Relaxed structures: La0.5Y0.5InO3/LaScO3 on Ba0.5Sr0.5Zr0.5Sn0.5O3(001)

Each layer is strained to the substrate's lattice, and an alloy is one ordered cell. In a superlattice, the layers' middles were held while the interfaces relaxed.

Bulk La0.5Y0.5InO3, strained in its (001) plane, started from a⁻a⁻c⁺ tilts (La0.5Y0.5InO3), relaxed in r2SCAN:
{"group": "P2_1/m", "cell": {"a": 5.831, "b": 8.061, "c": 5.831, "beta": 90.0}, "sites": [["In", "2a", 0, 0, 0], ["In", "2d", 0.5, 0, 0.5], ["La", "2e", 0.4909, 0.25, 0.0528], ["O", "2e", 0.1129, 0.75, 0.071], ["O", "2e", 0.359, 0.75, 0.5459], ["O", "4f", 0.1882, 0.0682, 0.313], ["O", "4f", 0.3053, 0.0605, 0.8039], ["Y", "2e", 0.0156, 0.25, 0.5534]]}

Bulk La0.5Y0.5InO3, strained in its (001) plane, started from a⁻a⁻c⁻ tilts (La0.5Y0.5InO3), relaxed in r2SCAN:
{"group": "P2/c", "cell": {"a": 5.831, "b": 5.831, "c": 8.115, "beta": 90.96}, "sites": [["In", "2c", 0, 0.5, 0], ["In", "2d", 0.5, 0, 0], ["La", "2f", 0.5, 0.4955, 0.75], ["O", "2e", 0, 0.3785, 0.75], ["O", "2f", 0.5, 0.0963, 0.75], ["O", "4g", 0.1838, 0.1852, 0.0581], ["O", "4g", 0.3096, 0.3116, 0.4555], ["Y", "2e", 0, 0.0042, 0.75]]}

A superlattice of the two layers (11 In, 18 La, 72 O, 13 Sc and 6 Y atoms), relaxed in r2SCAN:
120
Lattice="5.831 0 0 0 5.831 0 0 0 48.1397" pbc="T T T"
Sc 2.91 2.9 0.034
In 0.024 5.813 0.041
O 4.111 1.223 0.509
O 4.715 3.99 0.502
O 0.659 0.403 2.047
Y 5.743 2.601 2.017
O 2.119 3.173 1.994
La 2.972 5.544 1.997
O 4.719 4.016 3.449
O 4.036 1.138 3.556
In 2.908 2.924 4.022
In 5.822 5.83 4.043
O 1.769 4.685 4.526
O 1.083 1.835 4.576
La 2.858 0.313 6.04
O 3.735 2.652 6.041
O 5.165 5.414 6.05
Y 0.093 3.227 6.053
O 1.097 1.825 7.511
O 1.78 4.688 7.573
In 0 0 8.061
In 2.916 2.916 8.061
O 4.051 1.143 8.549
O 4.734 4.006 8.611
O 0.658 0.414 10.076
Y 5.74 2.604 10.076
O 2.093 3.183 10.076
La 2.968 5.523 10.076
O 4.734 4.006 11.542
O 4.051 1.143 11.604
In 0 0 12.092
In 2.916 2.916 12.092
O 1.097 1.825 12.642
O 1.78 4.688 12.58
La 2.863 0.308 14.107
O 3.738 2.648 14.107
Y 0.091 3.227 14.107
O 5.173 5.417 14.107
O 1.098 1.824 15.572
O 1.776 4.687 15.636
In 5.83 0.003 16.128
In 2.912 2.917 16.128
O 4.052 1.149 16.622
O 4.727 4.012 16.682
O 0.657 0.42 18.148
Y 5.731 2.609 18.147
O 2.087 3.185 18.148
La 2.968 5.522 18.152
O 4.732 4.004 19.619
O 4.044 1.142 19.682
In 0 0.005 20.163
In 2.907 2.91 20.169
O 1.094 1.829 20.739
O 1.78 4.693 20.656
La 2.866 0.282 22.202
O 3.697 2.681 22.193
Y 0.082 3.234 22.193
O 5.196 5.457 22.181
O 1.117 1.798 23.691
O 1.68 4.625 23.715
Sc 5.806 0.007 24.145
Sc 2.92 2.93 24.143
O 4.06 1.157 24.568
O 4.61 4.114 24.609
O 0.584 0.209 26.139
La 5.79 2.678 26.138
O 2.331 3.105 26.147
La 2.964 5.575 26.177
O 4.12 1.187 27.745
O 4.637 4.102 27.743
Sc 0.003 0.002 28.152
Sc 2.921 2.908 28.154
O 1.209 1.721 28.574
O 1.721 4.641 28.563
La 2.87 0.243 30.158
O 3.505 2.715 30.156
La 0.049 3.16 30.151
O 5.248 5.631 30.154
O 1.202 1.725 31.74
O 1.714 4.64 31.74
Sc 0 0 32.157
Sc 2.916 2.916 32.157
O 4.117 1.191 32.574
O 4.629 4.106 32.574
O 0.589 0.2 34.155
La 5.783 2.67 34.155
O 2.327 3.116 34.155
La 2.963 5.586 34.155
O 4.117 1.191 35.736
O 4.629 4.106 35.736
Sc 0 0 36.153
Sc 2.916 2.916 36.153
O 1.202 1.725 36.57
O 1.714 4.64 36.57
La 2.868 0.245 38.151
O 3.504 2.715 38.151
La 0.048 3.161 38.151
O 5.242 5.631 38.151
O 1.201 1.725 39.732
O 1.715 4.642 39.734
Sc 5.829 0.001 40.148
Sc 2.916 2.915 40.149
O 4.115 1.19 40.563
O 4.63 4.105 40.564
O 0.583 0.2 42.146
La 5.783 2.672 42.149
O 2.326 3.114 42.147
La 2.959 5.586 42.142
O 4.112 1.193 43.73
O 4.619 4.112 43.721
Sc 2.914 2.923 44.149
Sc 5.826 5.828 44.139
O 1.708 4.643 44.549
O 1.195 1.727 44.558
La 2.856 0.264 46.112
O 5.225 5.61 46.137
O 3.513 2.714 46.157
La 0.042 3.154 46.159
O 1.236 1.749 47.682
O 1.827 4.664 47.721
